Relaxed structures from a DFT study of one added water molecule (whole or as two hydroxyls) in amorphous In-Ga-Zn oxide (In:Ga:Zn = 3:1:1)

They can include metastable forms and reference structures, such as a clean host or a free molecule. Learned potentials proposed many of the starting structures, and made any amorphous part.

A periodic cell (Ga14H2In42O99Zn14), relaxed in r2SCAN:
171
Lattice="13.011 0 0 0 13.011 0 0 0 13.011" pbc="T T T"
Zn 1.069 8.138 0.093
O 5.114 9.794 0.156
O 12.572 9.393 0.416
In 6.184 0.871 0.501
In 1.214 3.086 0.659
In 8.569 11.332 0.654
In 11.146 3.488 0.814
O 2.647 4.72 0.766
Zn 6.526 8.637 0.892
Ga 3.701 10.884 0.851
O 12.271 12.761 0.875
In 4.347 3.509 1.056
O 12.781 4.814 1.087
O 6.155 5.098 1.12
In 0.515 11.16 1.112
H 11.043 11.708 1.157
Zn 10.872 8.839 1.253
In 7.585 3.523 1.379
O 2.32 12.027 1.419
O 9.434 4.64 1.527
O 10.145 1.73 1.608
O 10.475 11.016 1.604
O 4.933 12.348 1.619
O 7.98 9.602 1.693
O 7.718 12.89 1.766
O 5.848 2.378 1.908
O 1.418 7.626 1.901
O 2.755 2.28 2.115
H 12.699 4.937 2.051
O 12.905 2.407 2.202
Zn 11.78 0.855 2.357
In 2.251 5.896 2.511
O 5.799 7.74 2.532
O 3.423 9.802 2.529
In 3.296 0.333 2.695
Ga 5.744 5.922 2.75
Zn 8.94 1.153 2.975
O 4.091 5.064 3.038
O 10.561 8.756 3.138
O 0.138 10.52 3.102
O 8.051 3.071 3.319
In 6.36 12.242 3.306
Ga 4.829 9.064 3.392
In 1.657 9.032 3.461
O 1.287 4.582 3.739
In 8.183 8.909 3.711
In 10.976 10.756 3.714
In 1.297 2.537 3.801
O 11.47 5.341 3.83
In 9.769 4.199 3.881
O 6.157 10.255 3.908
O 8.762 6.808 3.995
O 11.785 12.788 3.999
Zn 10.694 7.105 4.067
O 4.772 0.285 4.203
O 1.79 0.433 4.328
O 6.23 5.329 4.414
O 8.988 10.771 4.362
O 7.845 0.304 4.467
O 10.054 2.167 4.551
O 1.749 7.193 4.584
In 0.563 11.819 4.886
In 4.482 4.303 5.02
In 0.196 5.711 5.072
O 4.317 8.613 5.101
In 7.757 2.28 5.239
O 3.142 2.617 5.311
O 1.528 10.015 5.362
O 0.093 2.44 5.63
In 11.402 1.086 5.67
Ga 4.489 1.289 5.668
In 7.636 6.215 5.696
O 11.933 7.357 5.701
O 7.309 8.41 5.716
Ga 8.388 11.866 5.72
O 8.632 4.243 5.757
O 11.785 10.655 5.789
O 5.74 2.658 5.987
In 5.681 9.85 6.125
In 2.991 7.55 6.299
O 6.629 11.76 6.333
In 13.009 9.038 6.423
O 3.688 5.516 6.487
O 9.908 12.746 6.491
In 1.72 1.297 6.556
O 0.147 12.919 6.824
O 3.596 0.431 7.048
O 0.766 5.15 6.976
O 10.992 4.775 7.054
O 8.085 2.055 7.319
Ga 9.52 3.668 7.323
O 9.008 6.772 7.333
O 8.944 10.559 7.263
Ga 10.708 11.031 7.292
O 6.567 5.425 7.425
O 10.839 2.216 7.519
In 11.089 6.738 7.546
In 12.579 3.529 7.558
O 1.371 8.027 7.556
O 4.076 10.405 7.641
In 8.289 8.693 7.688
In 2.543 4.505 7.935
O 11.286 9.086 7.87
In 6.492 3.341 8.016
O 4.326 7.585 7.973
O 1.493 2.668 8.159
O 6.45 9.515 8.175
Zn 6.76 11.472 8.252
Ga 3.689 12.084 8.342
In 9.502 0.796 8.363
Ga 5.044 5.948 8.401
O 4.547 4.098 8.732
Zn 0.044 12.615 8.819
O 8.562 4.073 8.88
Ga 4.662 9.128 8.938
O 11.026 12.006 8.882
O 2.005 12.033 9.157
In 8.012 5.996 9.324
O 8.068 12.515 9.253
O 5.274 12.233 9.397
O 11.946 6.914 9.503
O 2.41 5.783 9.59
In 1.436 7.666 9.598
O 12.413 3.746 9.668
O 8.857 7.875 9.667
Ga 11.564 8.751 9.65
O 6.047 6.397 9.898
O 6.352 2.459 9.987
Zn 6.611 0.575 10.128
O 3 9.004 10.123
O 12.753 0.909 10.233
O 3.251 1.82 10.231
O 0.216 9.39 10.195
O 9.5 1.704 10.303
In 1.249 2.406 10.312
Zn 11.25 2.431 10.446
In 9.472 11.624 10.513
O 5.408 9.233 10.645
Ga 4.656 2.872 10.73
O 10.518 9.775 10.798
Zn 8.204 3.133 10.861
In 2.01 10.781 10.853
In 12.514 5.367 11.063
O 7.947 5.032 11.433
In 5.729 11.097 11.426
O 0.957 6.866 11.636
In 8.7 8.603 11.575
O 1.141 4.024 11.674
In 2.706 5.515 11.726
Zn 12.143 10.224 11.746
O 7.946 10.491 11.733
O 4.557 4.39 11.76
Zn 3.205 0.634 11.907
Ga 3.997 8.736 11.861
O 0.388 11.68 11.865
O 3.686 11.779 11.929
O 6.73 12.802 11.88
O 10.818 4.737 12.037
In 5.989 5.96 11.962
Ga 12.777 0.475 12.202
O 4.121 6.995 12.333
O 9.888 12.392 12.338
O 1.421 1.378 12.398
O 11.586 2 12.352
O 4.592 1.901 12.514
Zn 9.629 1.237 12.68
O 7.948 2.301 12.732
O 7.39 7.365 12.704
O 2.451 9.575 12.715
O 10.166 7.768 12.839
In 9.268 5.913 12.859

A periodic cell (Ga14H2In42O99Zn14), relaxed in HSE06:
171
Lattice="13.011 0 0 0 13.011 0 0 0 13.011" pbc="T T T"
Zn 1.081 8.136 0.096
O 5.11 9.798 0.154
O 12.589 9.4 0.417
In 6.193 0.871 0.508
In 1.226 3.073 0.675
In 8.57 11.314 0.668
In 11.121 3.503 0.764
O 2.661 4.703 0.769
Zn 6.525 8.63 0.9
Ga 3.697 10.878 0.855
O 12.264 12.753 0.858
In 4.355 3.5 1.076
O 12.773 4.743 1.128
O 6.141 5.09 1.127
In 0.513 11.17 1.111
H 11.036 11.706 1.162
Zn 10.889 8.832 1.253
In 7.59 3.539 1.385
O 2.32 12.021 1.422
O 9.425 4.645 1.486
O 10.173 1.755 1.628
O 10.473 11.02 1.613
O 4.928 12.359 1.626
O 7.966 9.608 1.715
O 7.713 12.875 1.766
O 5.873 2.384 1.895
O 1.454 7.619 1.903
O 2.789 2.276 2.127
H 12.744 4.805 2.097
O 12.981 2.358 2.23
Zn 11.808 0.855 2.354
In 2.251 5.882 2.506
O 5.751 7.74 2.523
O 3.418 9.806 2.539
In 3.287 0.325 2.7
Ga 5.727 5.928 2.747
Zn 8.936 1.139 2.967
O 4.081 5.073 3.063
O 10.627 8.758 3.139
O 0.161 10.532 3.094
O 8.084 3.059 3.315
In 6.344 12.252 3.307
Ga 4.822 9.073 3.404
In 1.653 9.033 3.455
O 1.235 4.592 3.704
In 8.166 8.947 3.732
In 10.999 10.744 3.718
In 1.328 2.545 3.823
In 9.82 4.111 3.903
O 11.435 5.33 3.881
O 6.15 10.268 3.908
O 8.733 6.9 4.003
O 11.8 12.775 4.007
Zn 10.667 7.104 4.072
O 4.764 0.295 4.2
O 1.804 0.429 4.345
O 6.238 5.335 4.401
O 9.015 10.769 4.37
O 7.829 0.3 4.469
O 10.056 2.116 4.567
O 1.733 7.208 4.591
In 0.573 11.82 4.889
In 4.502 4.322 5.036
In 0.197 5.73 5.067
O 4.307 8.636 5.113
In 7.754 2.274 5.235
O 3.142 2.639 5.308
O 1.505 10.01 5.353
O 0.095 2.425 5.637
In 11.416 1.061 5.683
Ga 4.473 1.303 5.657
O 8.656 4.239 5.74
In 7.646 6.221 5.677
O 11.931 7.351 5.718
O 7.281 8.42 5.732
Ga 8.394 11.858 5.718
O 11.793 10.655 5.798
O 5.74 2.66 5.972
In 5.678 9.854 6.132
In 2.984 7.563 6.295
O 6.643 11.742 6.335
In 13.006 9.03 6.42
O 3.662 5.535 6.459
O 9.903 12.74 6.501
In 1.716 1.305 6.566
O 0.159 12.922 6.826
O 0.761 5.124 6.944
O 3.589 0.443 7.041
O 10.98 4.775 7.129
O 8.074 2.068 7.31
Ga 9.509 3.665 7.327
O 9.001 6.79 7.328
O 8.953 10.541 7.257
Ga 10.709 11.02 7.298
O 6.564 5.428 7.381
O 10.834 2.212 7.509
In 11.073 6.744 7.546
In 12.576 3.527 7.555
O 1.37 8.028 7.554
O 4.082 10.415 7.638
In 8.267 8.695 7.683
In 2.538 4.526 7.921
O 11.304 9.091 7.871
In 6.483 3.357 8.01
O 4.306 7.582 7.984
O 1.501 2.685 8.156
O 6.441 9.515 8.179
In 9.487 0.798 8.349
Zn 6.756 11.471 8.255
Ga 3.688 12.091 8.335
Ga 5.063 5.958 8.372
O 4.545 4.129 8.677
Zn 0.047 12.61 8.824
O 8.522 4.083 8.862
Ga 4.654 9.135 8.933
O 11.022 12.003 8.884
O 2.014 12.022 9.16
In 8.021 6.002 9.32
O 8.08 12.507 9.258
O 5.269 12.239 9.387
O 11.923 6.915 9.496
O 2.352 5.765 9.591
In 1.451 7.673 9.595
Ga 11.572 8.752 9.646
O 12.429 3.731 9.666
O 8.83 7.881 9.663
O 6.064 6.382 9.875
O 6.335 2.459 9.976
Zn 6.61 0.568 10.12
O 2.994 9.013 10.12
O 12.78 0.916 10.24
O 0.221 9.373 10.199
O 9.497 1.722 10.265
O 3.245 1.842 10.254
In 1.255 2.426 10.31
Zn 11.263 2.401 10.432
In 9.474 11.619 10.518
O 5.389 9.26 10.64
Ga 4.666 2.852 10.77
O 10.523 9.776 10.79
Zn 8.196 3.131 10.859
In 2.02 10.784 10.857
In 12.535 5.366 11.027
O 7.958 5.044 11.426
In 5.715 11.103 11.438
O 0.962 6.859 11.633
In 8.682 8.607 11.563
O 1.143 4.022 11.684
O 4.56 4.398 11.742
In 2.705 5.505 11.719
Zn 12.159 10.213 11.74
O 7.946 10.49 11.746
Zn 3.201 0.641 11.919
In 5.987 5.962 11.938
Ga 3.997 8.739 11.857
O 0.399 11.68 11.86
O 3.679 11.783 11.929
O 6.694 12.808 11.879
O 10.851 4.787 12.036
Ga 12.791 0.479 12.201
O 11.571 1.993 12.347
O 4.119 6.99 12.287
O 9.85 12.389 12.34
O 1.419 1.387 12.41
O 4.599 1.908 12.531
Zn 9.632 1.229 12.712
O 7.961 2.31 12.745
O 7.369 7.371 12.681
O 2.462 9.574 12.709
In 9.272 5.924 12.84
O 10.124 7.787 12.846

A periodic cell (Ga14H2In42O99Zn14), relaxed in r2SCAN:
171
Lattice="13.011 0 0 0 13.011 0 0 0 13.011" pbc="T T T"
Zn 1.076 8.214 0.049
O 5.091 9.794 0.131
In 6.124 0.846 0.44
In 1.338 2.892 0.444
O 12.525 9.377 0.489
O 2.561 4.694 0.729
In 11.144 3.373 0.824
Ga 3.601 10.81 0.824
In 8.846 11.354 0.769
Zn 6.545 8.719 0.879
O 12.835 0.307 1.03
In 4.338 3.538 1.007
O 6.193 5.106 1.094
In 0.187 11.296 1.22
In 7.587 3.498 1.301
Zn 11.024 8.393 1.343
O 10.036 1.667 1.516
O 9.462 4.591 1.498
O 4.837 12.34 1.548
O 11.958 6.544 1.645
O 2.2 11.784 1.561
O 8.004 9.665 1.692
O 7.674 12.878 1.695
O 5.821 2.372 1.824
H 12.896 6.881 1.771
O 10.7 11.445 1.767
O 12.908 3.178 1.888
O 1.329 7.541 1.865
O 2.656 2.218 2.035
Zn 11.301 0.351 2.136
O 3.425 9.58 2.448
In 2.256 5.846 2.506
H 11.762 5.986 2.469
In 3.176 0.265 2.642
O 5.957 7.742 2.574
Ga 5.802 5.911 2.738
Zn 8.827 1.222 2.94
O 4.128 5.043 2.916
O 10.394 8.722 3.154
O 0.046 10.448 3.152
In 6.294 12.246 3.215
O 7.942 3.144 3.286
Ga 4.843 8.997 3.383
In 1.633 9.055 3.424
In 1.099 2.574 3.605
In 8.14 8.904 3.663
In 10.894 10.721 3.72
In 9.615 4.362 3.863
O 1.474 4.573 3.897
O 11.457 5.373 3.879
O 6.092 10.276 3.881
O 8.79 6.557 4.005
O 11.735 12.813 3.999
O 4.689 0.247 4.138
O 1.652 0.506 4.213
Zn 10.63 7.157 4.245
O 7.762 0.33 4.413
O 6.141 5.347 4.445
O 8.908 10.771 4.362
O 9.953 2.252 4.491
O 1.725 7.232 4.552
In 4.377 4.281 4.947
In 0.489 11.846 4.851
In 0.207 5.725 5.063
O 4.341 8.569 5.098
In 7.722 2.299 5.216
O 3.139 2.576 5.243
O 1.522 10.069 5.34
O 0.01 2.503 5.502
In 11.314 1.144 5.575
Ga 4.47 1.254 5.62
O 7.336 8.395 5.628
In 7.573 6.207 5.717
O 11.94 7.39 5.718
Ga 8.324 11.907 5.674
O 8.54 4.24 5.793
O 11.738 10.657 5.78
O 5.703 2.642 5.966
In 5.659 9.882 6.074
In 2.977 7.559 6.285
O 6.583 11.792 6.318
In 1.682 1.356 6.393
O 3.615 5.516 6.412
In 0.002 9.088 6.419
O 9.848 12.768 6.436
O 0.126 12.973 6.755
O 3.513 0.393 6.963
O 10.939 4.792 7.033
O 0.693 5.218 7
O 8.05 2.057 7.31
Ga 9.482 3.668 7.314
O 9.006 6.792 7.317
O 8.9 10.577 7.253
Ga 10.659 11.05 7.262
O 10.806 2.22 7.473
In 12.537 3.54 7.482
O 6.541 5.463 7.461
O 1.366 8.064 7.548
In 11.095 6.744 7.553
O 4.03 10.395 7.586
In 8.28 8.704 7.657
In 2.506 4.552 7.895
O 11.288 9.1 7.871
O 1.468 2.698 8.038
In 6.451 3.363 7.957
O 4.275 7.567 8
O 6.411 9.496 8.093
Zn 6.726 11.461 8.23
In 9.466 0.782 8.32
Ga 3.618 12.075 8.283
Ga 5.036 5.973 8.465
O 4.507 4.146 8.733
Zn 0.019 12.633 8.719
O 10.985 12.035 8.834
O 8.548 4.088 8.88
Ga 4.629 9.156 8.901
O 1.953 12.021 9.158
O 8.025 12.515 9.232
In 8.018 6.02 9.32
O 5.209 12.23 9.326
O 11.928 6.932 9.508
O 12.39 3.746 9.601
O 2.346 5.79 9.579
In 1.438 7.702 9.591
O 8.799 7.92 9.649
Ga 11.557 8.781 9.653
O 6.34 2.5 9.928
O 6.059 6.394 9.94
Zn 6.499 0.593 10.007
O 12.75 0.916 10.134
O 3.314 1.845 10.071
O 2.992 9.044 10.097
In 1.285 2.376 10.167
O 9.491 1.696 10.265
Zn 11.274 2.371 10.346
O 0.197 9.385 10.264
In 9.431 11.646 10.505
O 5.423 9.261 10.596
Ga 4.652 2.936 10.67
Zn 8.177 3.151 10.784
O 10.475 9.792 10.763
In 1.914 10.796 10.884
In 12.574 5.356 10.963
O 8.036 5.068 11.433
In 5.747 11.093 11.457
O 1.177 3.988 11.585
O 0.965 6.867 11.644
In 8.645 8.642 11.567
Zn 3.313 0.597 11.678
In 2.71 5.537 11.707
O 4.567 4.418 11.765
Ga 4.009 8.741 11.802
Zn 12.011 10.187 11.842
O 7.973 10.562 11.817
O 6.644 12.87 11.765
O 0.233 11.67 11.944
O 3.642 11.747 11.897
In 6.021 5.986 11.997
Ga 12.796 0.5 12.146
O 1.512 1.311 12.126
O 11.067 4.786 12.232
O 11.559 1.973 12.262
O 4.123 7.008 12.31
O 10.028 12.4 12.293
O 4.544 1.93 12.443
Zn 9.569 1.239 12.503
O 7.919 2.315 12.637
O 7.367 7.415 12.714
O 10.141 7.785 12.749
O 2.46 9.546 12.663
In 9.38 5.897 12.842

A periodic cell (Ga14H2In42O99Zn14), relaxed in HSE06:
171
Lattice="13.011 0 0 0 13.011 0 0 0 13.011" pbc="T T T"
Zn 1.083 8.201 0.053
O 5.075 9.804 0.125
In 6.122 0.849 0.448
In 1.366 2.907 0.44
O 12.526 9.373 0.492
O 2.593 4.69 0.719
In 11.158 3.33 0.823
Ga 3.597 10.814 0.821
In 8.819 11.357 0.772
Zn 6.524 8.716 0.891
O 12.819 0.252 1.014
In 4.356 3.543 1.009
O 6.191 5.105 1.101
In 0.216 11.272 1.211
In 7.595 3.512 1.303
Zn 11.007 8.409 1.36
O 10.044 1.644 1.522
O 9.485 4.557 1.466
O 2.207 11.79 1.558
O 4.827 12.36 1.556
O 11.963 6.585 1.692
O 7.971 9.684 1.705
O 7.651 12.874 1.702
O 5.836 2.385 1.808
H 12.903 6.905 1.803
O 10.657 11.416 1.78
O 12.924 3.14 1.865
O 1.347 7.53 1.877
O 2.659 2.219 2.037
Zn 11.293 0.304 2.121
In 2.261 5.831 2.488
H 11.77 6.004 2.494
O 3.413 9.594 2.47
In 3.166 0.272 2.644
O 5.906 7.743 2.57
Ga 5.789 5.917 2.739
Zn 8.816 1.238 2.943
O 4.121 5.047 2.929
O 0.048 10.447 3.144
O 10.352 8.73 3.185
In 6.273 12.269 3.222
O 7.956 3.147 3.284
Ga 4.831 9.008 3.399
In 1.628 9.055 3.434
In 1.099 2.582 3.601
In 8.133 8.993 3.672
In 10.903 10.724 3.728
In 9.623 4.357 3.878
O 1.44 4.585 3.86
O 11.469 5.362 3.892
O 6.079 10.298 3.884
O 8.819 6.452 4.016
O 11.732 12.806 4.01
O 4.675 0.265 4.137
O 1.644 0.514 4.207
Zn 10.617 7.145 4.25
O 7.739 0.349 4.423
O 6.134 5.358 4.444
O 8.924 10.817 4.369
O 9.949 2.25 4.5
O 1.709 7.256 4.573
In 0.484 11.855 4.855
In 4.388 4.294 4.957
In 0.213 5.738 5.056
O 4.344 8.587 5.119
In 7.728 2.31 5.224
O 3.142 2.597 5.246
O 1.492 10.078 5.334
O 0.008 2.493 5.495
In 11.309 1.147 5.572
Ga 4.462 1.273 5.618
O 7.364 8.393 5.586
In 7.589 6.195 5.703
O 11.933 7.385 5.73
Ga 8.325 11.936 5.677
O 8.546 4.223 5.811
O 11.738 10.652 5.787
O 5.707 2.647 5.966
In 5.67 9.888 6.072
In 2.977 7.564 6.287
O 6.596 11.778 6.322
In 1.679 1.369 6.386
O 3.588 5.525 6.389
In 13.009 9.078 6.416
O 9.846 12.775 6.45
O 0.143 12.978 6.749
O 3.505 0.404 6.954
O 0.689 5.194 6.972
O 10.928 4.787 7.106
O 8.046 2.057 7.321
Ga 9.475 3.655 7.335
O 9.003 6.806 7.315
O 8.908 10.565 7.253
Ga 10.658 11.05 7.264
O 6.542 5.468 7.435
O 10.807 2.214 7.471
In 12.536 3.538 7.483
O 1.369 8.069 7.545
In 11.087 6.745 7.555
In 8.282 8.704 7.647
O 4.048 10.405 7.582
In 2.502 4.563 7.882
O 11.301 9.095 7.873
O 1.473 2.708 8.031
In 6.451 3.375 7.956
O 4.261 7.558 8.014
O 6.413 9.476 8.069
Zn 6.73 11.452 8.234
In 9.464 0.779 8.328
Ga 3.625 12.083 8.273
Ga 5.054 5.976 8.452
O 4.505 4.166 8.697
Zn 0.032 12.631 8.714
O 10.981 12.027 8.836
O 8.514 4.098 8.878
Ga 4.624 9.16 8.889
O 1.968 12.005 9.153
O 8.042 12.501 9.244
In 8.028 6.028 9.319
O 5.216 12.238 9.309
O 11.905 6.919 9.509
O 12.418 3.731 9.605
O 2.301 5.778 9.569
In 1.452 7.707 9.583
O 8.778 7.926 9.647
Ga 11.563 8.769 9.648
O 6.329 2.497 9.919
O 6.077 6.366 9.929
Zn 6.51 0.584 10.01
O 12.781 0.915 10.135
O 3.311 1.862 10.088
O 2.987 9.048 10.091
O 9.497 1.717 10.248
In 1.293 2.385 10.162
Zn 11.295 2.348 10.347
O 0.202 9.364 10.262
In 9.432 11.611 10.508
O 5.403 9.29 10.582
Ga 4.662 2.923 10.693
Zn 8.171 3.159 10.782
O 10.482 9.771 10.768
In 12.612 5.347 10.942
In 1.924 10.794 10.876
O 8.074 5.095 11.438
In 5.738 11.094 11.467
O 1.207 3.986 11.582
O 0.979 6.857 11.635
In 8.625 8.623 11.569
Zn 3.306 0.606 11.691
In 2.725 5.534 11.685
O 4.583 4.424 11.754
Ga 4.005 8.748 11.793
Zn 12.033 10.173 11.831
O 7.969 10.543 11.814
O 6.612 12.868 11.776
O 0.249 11.66 11.925
O 3.635 11.749 11.892
In 6.026 5.992 11.986
Ga 12.816 0.491 12.146
O 1.51 1.324 12.139
O 11.553 1.941 12.261
O 11.149 4.781 12.256
O 4.122 7.008 12.264
O 9.977 12.386 12.291
Zn 9.561 1.232 12.498
O 4.546 1.939 12.453
O 7.923 2.331 12.641
O 7.306 7.453 12.683
O 2.459 9.546 12.658
In 9.452 5.857 12.824
O 10.085 7.775 12.79
